Relaxed structures: Pnma SrHfO3(010) on P4/nmm SnO(001)

2 cells of SrHfO3(010) on 5 of SnO(001), with [10-1] along [120]; the film is strained by +4.2% and +3.9% in the plane and −1.9% along its normal. The learned potential PET-MAD placed the film on the substrate, for up to three pairs of terminations. DFT then relaxed up to 6 Å on each side of the interface, with the rest of the substrate held and the rest of the film rigid, and the same atoms of each slab alone.

The interface (20 Hf, 110 O, 50 Sn and 20 Sr atoms), relaxed in r2SCAN+rVV10:
200
Lattice="3.7972 7.5945 0 -7.5945 3.7972 0 0 0 56" pbc="T T F"
Sn -3.802 1.901 6.647
Sn -0.005 1.901 6.647
Sn -3.802 5.698 6.647
Sn -0.005 5.698 6.647
Sn -3.802 9.496 6.647
O -0.006 0.004 7.809
O -1.905 1.902 7.809
O -3.803 3.801 7.809
O -0.006 3.801 7.809
O -5.702 5.699 7.809
O -1.905 5.699 7.809
O 1.892 5.699 7.809
O -3.803 7.598 7.809
O -0.006 7.598 7.809
O -1.905 9.496 7.809
Sn -5.7 3.8 8.961
Sn -1.903 3.8 8.961
Sn 1.894 3.8 8.961
Sn -1.903 7.598 8.961
Sn 1.894 7.598 8.961
Sn -3.797 1.899 11.553
Sn 0 1.899 11.553
Sn -3.797 5.696 11.553
Sn 0 5.696 11.553
Sn -3.797 9.493 11.553
O 0 0 12.704
O -1.899 1.899 12.704
O -3.797 3.797 12.704
O 0 3.797 12.704
O -5.696 5.696 12.704
O -1.899 5.696 12.704
O 1.899 5.696 12.704
O -3.797 7.594 12.704
O 0 7.594 12.704
O -1.899 9.493 12.704
Sn -5.696 3.797 13.856
Sn -1.899 3.797 13.856
Sn 1.899 3.797 13.856
Sn -1.899 7.594 13.856
Sn 1.899 7.594 13.856
Sn -3.797 1.899 16.323
Sn 0 1.899 16.323
Sn -3.797 5.696 16.323
Sn 0 5.696 16.323
Sn -3.797 9.493 16.323
O 0 0 17.475
O -1.899 1.899 17.475
O -3.797 3.797 17.475
O 0 3.797 17.475
O -5.696 5.696 17.475
O -1.899 5.696 17.475
O 1.899 5.696 17.475
O -3.797 7.594 17.475
O 0 7.594 17.475
O -1.899 9.493 17.475
Sn -5.696 3.797 18.627
Sn -1.899 3.797 18.627
Sn 1.899 3.797 18.627
Sn -1.899 7.594 18.627
Sn 1.899 7.594 18.627
Sn -3.797 1.899 21.094
Sn 0 1.899 21.094
Sn -3.797 5.696 21.094
Sn 0 5.696 21.094
Sn -3.797 9.493 21.094
O 0 0 22.246
O -1.899 1.899 22.246
O -3.797 3.797 22.246
O 0 3.797 22.246
O -5.696 5.696 22.246
O -1.899 5.696 22.246
O 1.899 5.696 22.246
O -3.797 7.594 22.246
O 0 7.594 22.246
O -1.899 9.493 22.246
Sn -5.696 3.797 23.398
Sn -1.899 3.797 23.398
Sn 1.899 3.797 23.398
Sn -1.899 7.594 23.398
Sn 1.899 7.594 23.398
Sn -3.736 5.7 25.929
Sn -0.003 9.471 25.947
Sn 0.003 1.851 25.978
Sn -0.064 5.703 26.003
Sn -3.788 9.568 25.951
O -3.689 3.771 27.046
O -5.633 5.69 27.026
O 1.864 5.74 27.048
O -3.766 7.651 26.979
O -1.919 1.778 27.106
O -0.026 3.753 27.1
O -1.88 9.598 27.109
O -0.114 7.602 27.167
O -7.572 3.815 27.275
O -1.922 5.694 27.279
Sn -1.883 3.728 28.269
Sn -5.598 3.86 28.252
Sn 1.85 7.549 28.274
Sn -5.675 7.593 28.272
Sn -1.986 7.669 28.261
O 0 4.723 31.046
O 0.914 1.856 31.095
O -0.875 7.548 31.245
Hf 0.931 6.557 31.347
Hf -2.79 8.471 31.344
O -1.911 10.351 31.27
Hf -0.902 2.825 31.361
Hf -4.809 4.67 31.36
O -3.793 6.557 31.474
O -4.71 9.414 31.493
O -2.892 3.75 31.596
O 1.928 8.52 31.61
Sr -1.917 5.627 33.131
Sr -5.626 7.546 33.141
Sr 0.019 9.417 33.101
Sr -3.827 11.297 33.123
O -0.544 3.025 33.257
O -5.175 4.668 33.262
O 0.656 6.346 33.257
O -2.52 8.504 33.26
O 1.814 8.54 34.948
O -2.806 3.847 34.985
O -3.899 6.636 34.995
O -4.68 9.534 35.003
Hf -0.937 2.74 35.273
Hf -4.716 4.655 35.275
Hf 0.98 6.537 35.28
Hf -2.838 8.434 35.281
O -0.985 7.427 35.531
O -1.787 10.328 35.525
O 0.112 4.641 35.597
O -6.708 5.533 35.566
O -1.383 2.714 37.253
O -4.368 4.936 37.254
Sr -1.831 5.503 37.255
O 1.328 6.835 37.254
Sr -5.656 7.39 37.253
O -3.282 8.41 37.253
Sr 0.04 9.288 37.253
Sr -3.73 11.199 37.255
O 0.185 4.596 38.959
O -6.725 5.45 38.98
O -1.029 7.349 38.98
O -1.713 10.291 38.959
Hf -0.941 2.786 39.252
Hf -4.737 4.684 39.252
Hf 0.958 6.583 39.252
Hf -2.839 8.482 39.252
O -2.749 3.919 39.521
O -3.968 6.676 39.542
O 1.728 8.574 39.542
O -4.648 9.615 39.521
Sr -0.048 0.068 41.249
Sr -3.817 1.978 41.249
O -0.496 2.858 41.249
Sr 1.879 3.877 41.249
O -5.105 4.436 41.248
Sr -1.946 5.764 41.249
O 0.591 6.334 41.248
O -2.395 8.553 41.249
O -2.748 3.923 42.975
O -3.971 6.678 42.955
O 1.724 8.576 42.955
O -4.647 9.619 42.975
Hf -0.94 2.786 43.246
Hf -4.738 4.684 43.247
Hf 0.958 6.583 43.247
Hf -2.839 8.482 43.246
O 0.188 4.595 43.538
O -6.726 5.448 43.516
O -1.031 7.347 43.516
O -1.711 10.29 43.538
O -1.386 2.721 45.237
O -4.346 4.923 45.236
Sr -1.825 5.51 45.207
O 1.35 6.821 45.236
Sr -5.659 7.396 45.207
O -3.285 8.417 45.237
Sr 0.037 9.295 45.207
Sr -3.724 11.206 45.207
O 0.221 4.563 46.957
O -6.731 5.408 46.958
O -1.035 7.306 46.958
O -1.678 10.259 46.957
Hf -0.984 2.845 47.282
Hf -4.731 4.763 47.282
Hf 0.965 6.661 47.282
Hf -2.883 8.54 47.282
O -2.716 3.995 47.531
O -4.039 6.719 47.537
O 1.657 8.617 47.537
O -4.614 9.691 47.531
Sr 0.092 0.273 49.001
Sr -4.047 2.057 48.995
Sr 1.649 3.955 48.995
Sr -1.806 5.969 49.001
O -0.437 2.722 49.207
O -5.096 4.331 49.206
O 0.6 6.23 49.206
O -2.336 8.418 49.207

The strained slab of Pnma SrHfO3(010) alone (20 Hf, 60 O and 20 Sr atoms), relaxed in r2SCAN+rVV10:
100
Lattice="3.7972 7.5945 0 -7.5945 3.7972 0 0 0 32" pbc="T T F"
O 0.005 4.697 6.965
O -6.632 5.651 7.017
O -0.936 7.55 7.016
O -1.894 10.393 6.966
Hf -0.879 2.817 7.185
Hf -4.795 4.666 7.185
Hf 0.901 6.564 7.185
Hf -2.777 8.512 7.185
O -2.842 3.741 7.335
O -4.741 9.437 7.335
O -3.784 6.592 7.35
O 1.912 8.491 7.351
Sr -1.928 5.617 8.919
Sr -5.645 7.552 8.913
Sr 0.05 9.451 8.912
Sr -3.825 11.312 8.918
O -0.594 2.96 9.078
O -5.087 4.542 9.078
O 0.608 6.44 9.078
O -2.492 8.654 9.078
O -2.789 3.861 10.821
O -3.894 6.654 10.783
O 1.801 8.553 10.783
O -4.688 9.556 10.82
Hf -0.939 2.752 11.103
Hf -4.714 4.658 11.104
Hf 0.982 6.556 11.104
Hf -2.838 8.448 11.103
O 0.115 4.648 11.396
O -6.694 5.541 11.36
O -0.998 7.44 11.361
O -1.784 10.344 11.395
O -1.381 2.725 13.076
O -4.365 4.947 13.077
Sr -1.829 5.514 13.078
O 1.33 6.846 13.077
Sr -5.654 7.401 13.076
O -3.279 8.421 13.076
Sr 0.042 9.299 13.076
Sr -3.727 11.21 13.078
O 0.188 4.606 14.781
O -6.723 5.461 14.803
O -1.027 7.36 14.803
O -1.711 10.302 14.781
Hf -0.938 2.797 15.075
Hf -4.735 4.695 15.074
Hf 0.961 6.594 15.074
Hf -2.837 8.493 15.075
O -2.747 3.93 15.344
O -4.646 9.626 15.344
O -3.966 6.687 15.365
O 1.73 8.585 15.365
Sr -0.045 0.079 17.072
Sr -3.814 1.989 17.072
O -0.494 2.869 17.072
Sr 1.882 3.887 17.072
O -5.103 4.446 17.071
Sr -1.944 5.775 17.072
O 0.593 6.345 17.071
O -2.392 8.564 17.072
O -2.746 3.934 18.797
O -3.969 6.688 18.778
O 1.727 8.587 18.778
O -4.645 9.63 18.797
Hf -0.938 2.797 19.069
Hf -4.735 4.695 19.07
Hf 0.96 6.594 19.07
Hf -2.837 8.493 19.069
O -6.724 5.459 19.339
O -1.028 7.358 19.339
O 0.19 4.605 19.361
O -1.708 10.301 19.361
Sr -1.823 5.521 21.03
Sr -5.656 7.407 21.03
Sr 0.039 9.306 21.03
Sr -3.721 11.217 21.03
O -1.384 2.732 21.06
O -4.344 4.934 21.059
O 1.352 6.832 21.059
O -3.283 8.428 21.06
O 0.223 4.574 22.78
O -6.728 5.418 22.781
O -1.032 7.317 22.781
O -1.675 10.27 22.78
Hf -0.982 2.856 23.105
Hf -4.729 4.773 23.105
Hf 0.967 6.672 23.105
Hf -2.881 8.551 23.105
O -2.713 4.006 23.354
O -4.037 6.73 23.36
O 1.659 8.628 23.36
O -4.612 9.702 23.354
Sr 0.095 0.284 24.824
Sr -4.045 2.068 24.818
Sr 1.651 3.966 24.818
Sr -1.804 5.98 24.824
O -0.435 2.733 25.03
O -5.094 4.342 25.029
O 0.602 6.241 25.029
O -2.333 8.429 25.03

The interface (20 Hf, 110 O, 50 Sn and 20 Sr atoms), relaxed in r2SCAN+rVV10:
200
Lattice="3.7972 7.5945 0 -7.5945 3.7972 0 0 0 56" pbc="T T F"
Sn -3.802 1.901 6.579
Sn -0.005 1.901 6.579
Sn -3.802 5.698 6.579
Sn -0.005 5.698 6.579
Sn -3.802 9.496 6.579
O -0.006 0.004 7.741
O -1.905 1.902 7.741
O -3.803 3.801 7.741
O -0.006 3.801 7.741
O -5.702 5.699 7.741
O -1.905 5.699 7.741
O 1.892 5.699 7.741
O -3.803 7.598 7.741
O -0.006 7.598 7.741
O -1.905 9.496 7.741
Sn -5.7 3.8 8.893
Sn -1.903 3.8 8.893
Sn 1.894 3.8 8.893
Sn -1.903 7.598 8.893
Sn 1.894 7.598 8.893
Sn -3.797 1.899 11.484
Sn 0 1.899 11.484
Sn -3.797 5.696 11.484
Sn 0 5.696 11.484
Sn -3.797 9.493 11.484
O 0 0 12.636
O -1.899 1.899 12.636
O -3.797 3.797 12.636
O 0 3.797 12.636
O -5.696 5.696 12.636
O -1.899 5.696 12.636
O 1.899 5.696 12.636
O -3.797 7.594 12.636
O 0 7.594 12.636
O -1.899 9.493 12.636
Sn -5.696 3.797 13.788
Sn -1.899 3.797 13.788
Sn 1.899 3.797 13.788
Sn -1.899 7.594 13.788
Sn 1.899 7.594 13.788
Sn -3.797 1.899 16.255
Sn 0 1.899 16.255
Sn -3.797 5.696 16.255
Sn 0 5.696 16.255
Sn -3.797 9.493 16.255
O 0 0 17.407
O -1.899 1.899 17.407
O -3.797 3.797 17.407
O 0 3.797 17.407
O -5.696 5.696 17.407
O -1.899 5.696 17.407
O 1.899 5.696 17.407
O -3.797 7.594 17.407
O 0 7.594 17.407
O -1.899 9.493 17.407
Sn -5.696 3.797 18.558
Sn -1.899 3.797 18.558
Sn 1.899 3.797 18.558
Sn -1.899 7.594 18.558
Sn 1.899 7.594 18.558
Sn -3.797 1.899 21.026
Sn 0 1.899 21.026
Sn -3.797 5.696 21.026
Sn 0 5.696 21.026
Sn -3.797 9.493 21.026
O 0 0 22.177
O -1.899 1.899 22.177
O -3.797 3.797 22.177
O 0 3.797 22.177
O -5.696 5.696 22.177
O -1.899 5.696 22.177
O 1.899 5.696 22.177
O -3.797 7.594 22.177
O 0 7.594 22.177
O -1.899 9.493 22.177
Sn -5.696 3.797 23.329
Sn -1.899 3.797 23.329
Sn 1.899 3.797 23.329
Sn -1.899 7.594 23.329
Sn 1.899 7.594 23.329
Sn -0.004 1.919 25.834
Sn 0.038 5.706 25.823
Sn -3.781 1.925 25.887
Sn -3.8 5.684 25.868
Sn -3.777 9.469 25.855
O 0 -0.001 26.921
O -1.87 5.704 26.929
O -1.879 1.967 27.03
O 0.029 3.825 26.989
O -5.721 5.697 27.019
O 1.936 5.674 27.021
O 0.068 7.6 26.984
O -1.893 9.46 27.038
O -3.827 3.819 27.082
O -3.785 7.559 27.057
Sn 1.897 3.794 28.134
Sn -5.735 3.809 28.174
Sn -1.854 3.839 28.175
Sn -1.863 7.564 28.16
Sn 1.935 7.595 28.157
O -1.279 2.231 31.305
O -4.196 4.464 31.3
O 1.435 6.323 31.314
O -3.207 8.008 31.306
Sr -3.705 1.971 31.523
Sr -2.098 5.694 31.506
Sr 3.567 7.537 31.512
Sr -5.613 7.656 31.571
O -0.239 4.632 32.998
O -6.504 5.697 33.001
O -0.812 7.615 32.988
O -2.113 10.341 32.976
Hf -0.928 2.668 33.235
Hf -4.757 4.562 33.229
Hf 0.926 6.462 33.248
Hf -2.824 8.386 33.239
O -2.919 3.327 33.556
O -3.574 6.3 33.551
O 2.114 8.181 33.566
O -4.812 9.059 33.581
O -0.533 2.812 35.277
O -5.143 4.427 35.274
Sr -1.853 5.31 35.31
O 0.519 6.321 35.283
Sr -5.608 7.227 35.324
O -2.43 8.532 35.279
Sr 0.085 9.132 35.321
Sr -3.744 11.022 35.312
O -2.91 3.366 36.999
O -3.595 6.309 36.977
O 2.101 8.207 36.977
O -4.809 9.062 36.999
Hf -0.923 2.6 37.27
Hf -4.72 4.499 37.27
Hf 0.975 6.398 37.27
Hf -2.821 8.296 37.27
O -6.529 5.633 37.54
O -0.833 7.531 37.54
O -0.153 4.592 37.561
O -2.052 10.288 37.561
O -1.291 2.352 39.267
O -4.276 4.571 39.267
Sr -1.901 5.59 39.267
O 1.42 6.47 39.267
Sr -5.726 7.477 39.267
O -3.189 8.047 39.267
Sr -0.03 9.376 39.267
Sr -3.799 11.286 39.267
O -0.157 4.594 40.973
O -6.528 5.636 40.993
O -0.832 7.535 40.993
O -2.055 10.289 40.973
Hf -0.923 2.6 41.265
Hf -4.72 4.5 41.264
Hf 0.975 6.398 41.264
Hf -2.822 8.296 41.265
O -2.912 3.364 41.534
O -4.81 9.06 41.534
O -3.592 6.308 41.556
O 2.104 8.207 41.556
O -0.553 2.853 43.262
O -5.163 4.427 43.261
Sr -1.842 5.306 43.261
O 0.533 6.326 43.261
Sr -5.611 7.216 43.263
O -2.452 8.549 43.262
Sr 0.085 9.115 43.263
Sr -3.74 11.002 43.261
O -2.91 3.366 44.988
O -3.595 6.309 44.966
O 2.101 8.207 44.966
O -4.809 9.062 44.988
Hf -0.886 2.542 45.234
Hf -4.717 4.427 45.236
Hf 0.979 6.326 45.236
Hf -2.784 8.238 45.234
O -0.14 4.583 45.544
O -6.537 5.616 45.51
O -0.841 7.514 45.51
O -2.039 10.279 45.544
O -1.255 2.443 47.261
O -4.382 4.628 47.261
O 1.314 6.527 47.261
O -3.153 8.139 47.261
Sr -1.833 5.435 47.433
Sr -5.683 7.307 47.431
Sr 0.013 9.206 47.431
Sr -3.731 11.13 47.433
O 0.04 4.474 49.004
O -6.623 5.419 49.017
O -0.927 7.317 49.017
O -1.859 10.169 49.004
Hf -0.966 2.56 49.157
Hf -4.652 4.504 49.158
Hf 1.043 6.402 49.158
Hf -2.865 8.256 49.157
O -2.811 3.545 49.315
O -4.71 9.241 49.315
O -3.784 6.386 49.354
O 1.912 8.284 49.354

The strained slab of Pnma SrHfO3(010) alone (20 Hf, 60 O and 20 Sr atoms), relaxed in r2SCAN+rVV10:
100
Lattice="3.7972 7.5945 0 -7.5945 3.7972 0 0 0 32" pbc="T T F"
O -1.265 2.262 6.979
O -4.198 4.451 6.979
O 1.495 6.349 6.979
O -3.164 7.96 6.979
Sr -3.677 1.999 7.19
Sr -2.11 5.688 7.189
Sr 3.584 7.583 7.19
Sr -5.576 7.694 7.19
O -0.217 4.654 8.646
O -2.115 10.35 8.645
O -6.472 5.733 8.654
O -0.777 7.632 8.653
Hf -0.904 2.694 8.905
Hf -4.746 4.576 8.905
Hf 0.949 6.474 8.905
Hf -2.803 8.39 8.905
O -2.897 3.335 9.228
O -3.538 6.287 9.23
O 2.158 8.185 9.23
O -4.796 9.032 9.228
O -0.508 2.832 10.945
O -5.139 4.432 10.945
O 0.555 6.33 10.945
O -2.407 8.529 10.945
Sr -1.829 5.329 10.987
Sr -5.588 7.24 10.989
Sr 0.108 9.139 10.99
Sr -3.728 11.027 10.988
O -3.574 6.318 12.645
O 2.122 8.217 12.645
O -2.89 3.376 12.667
O -4.789 9.071 12.667
Hf -0.902 2.61 12.938
Hf -4.7 4.509 12.938
Hf 0.996 6.407 12.938
Hf -2.801 8.306 12.938
O -0.133 4.601 13.229
O -6.509 5.642 13.208
O -0.813 7.541 13.208
O -2.031 10.297 13.229
O -1.27 2.361 14.935
O -4.255 4.58 14.935
Sr -1.88 5.599 14.935
O 1.44 6.479 14.935
Sr -5.705 7.487 14.935
O -3.169 8.057 14.935
Sr -0.01 9.385 14.935
Sr -3.779 11.295 14.935
O -0.136 4.603 16.642
O -2.035 10.299 16.642
O -6.508 5.645 16.661
O -0.812 7.544 16.661
Hf -0.903 2.61 16.933
Hf -4.7 4.509 16.933
Hf 0.996 6.407 16.933
Hf -2.801 8.306 16.933
O -2.891 3.374 17.202
O -3.571 6.317 17.224
O 2.125 8.216 17.224
O -4.79 9.07 17.202
O -0.533 2.862 18.93
O -5.142 4.436 18.929
Sr -1.821 5.315 18.929
O 0.554 6.335 18.929
Sr -5.59 7.225 18.931
O -2.431 8.558 18.93
Sr 0.106 9.124 18.931
Sr -3.72 11.011 18.929
O -3.574 6.318 20.634
O 2.122 8.217 20.634
O -2.89 3.376 20.657
O -4.789 9.071 20.657
Hf -0.865 2.551 20.902
Hf -4.696 4.437 20.904
Hf 1 6.335 20.904
Hf -2.764 8.247 20.902
O -0.119 4.593 21.212
O -6.516 5.625 21.178
O -0.82 7.524 21.178
O -2.018 10.289 21.212
O -1.234 2.453 22.929
O -4.362 4.638 22.929
O 1.334 6.536 22.929
O -3.133 8.149 22.929
Sr -1.812 5.444 23.101
Sr -5.662 7.316 23.099
Sr 0.034 9.215 23.099
Sr -3.711 11.14 23.101
O 0.061 4.483 24.672
O -6.602 5.428 24.685
O -0.906 7.327 24.685
O -1.838 10.179 24.672
Hf -0.946 2.57 24.825
Hf -4.632 4.513 24.826
Hf 1.064 6.412 24.826
Hf -2.844 8.265 24.825
O -2.79 3.554 24.983
O -3.763 6.395 25.022
O 1.933 8.294 25.022
O -4.689 9.25 24.983
